Relaxed point defects in Ta3Pd7Au2 (I4/mmm)

Each is one defect in a periodic cell, named by the atoms that it adds and removes. Nearby atoms may have rearranged, and its site needn't be the most stable one. Unless it was free, the lattice is the bulk crystal's, which may come from another functional.

One interstitial C atom (Au10CPd35Ta15), relaxed in r2SCAN with the lattice free:
61
Lattice="-3.955 7.8933 0 -1.9742 -5.9184 -12.1028 -7.8969 -23.6734 -24.2056" pbc="T T T"
Pd -9.871 -27.615 -34.325
Au -9.877 -25.647 -32.277
Ta -11.854 -19.717 -32.287
Pd -9.87 -23.67 -30.262
Pd -11.852 -17.749 -30.26
Ta -9.868 -21.702 -28.235
Ta -9.874 -17.75 -28.235
Au -11.845 -15.772 -28.245
Pd -7.896 -21.697 -26.197
Pd -9.867 -19.735 -26.208
Pd -7.921 -17.753 -26.227
Pd -9.881 -15.766 -26.208
Ta -7.919 -19.725 -24.209
Pd -9.874 -17.75 -24.209
Ta -11.829 -15.775 -24.209
Ta -8 -15.764 -24.209
Pd -9.886 -13.781 -24.209
Pd -9.891 -9.991 -24.209
Pd -7.921 -17.753 -22.192
Pd -9.881 -15.766 -22.211
Pd -7.915 -13.801 -22.198
Pd -9.881 -11.847 -22.192
Pd -5.922 -15.779 -22.092
Ta -5.925 -17.763 -20.194
Au -7.914 -15.776 -20.169
Ta -5.919 -13.794 -20.194
Au -7.9 -11.832 -20.177
Au -7.886 -7.888 -20.169
Pd -5.922 -15.779 -18.167
Pd -7.898 -13.801 -18.162
Pd -5.921 -11.833 -18.157
Pd -7.901 -9.863 -18.162
Pd -7.904 -5.913 -18.159
Au -5.929 -13.81 -16.142
Ta -3.951 -11.845 -16.122
Au -5.94 -9.857 -16.147
Ta -7.905 -7.88 -16.132
Au -5.926 -5.914 -16.139
Pd -3.948 -9.86 -14.224
Pd -5.94 -7.882 -14.118
Pd -7.906 -5.929 -14.124
Pd -3.945 -5.898 -14.124
Pd -5.911 -3.945 -14.118
C -3.948 -9.86 -12.107
Pd -3.935 -7.755 -12.107
Ta -5.926 -5.914 -12.107
Pd -3.939 -3.965 -12.107
Ta -5.825 -1.981 -12.107
Pd -3.945 -5.898 -10.089
Pd -5.911 -3.945 -10.095
Pd -3.944 -1.98 -10.108
Pd -5.904 0.007 -10.089
Ta -3.946 -3.947 -8.081
Ta -3.951 0.005 -8.081
Au -5.922 1.983 -8.071
Pd -3.95 -1.965 -6.051
Pd -3.953 1.974 -6.051
Pd -1.974 -3.942 -6.046
Ta -1.971 -1.958 -4.019
Au -3.937 3.948 -4.044
Pd -3.93 5.926 -2.021
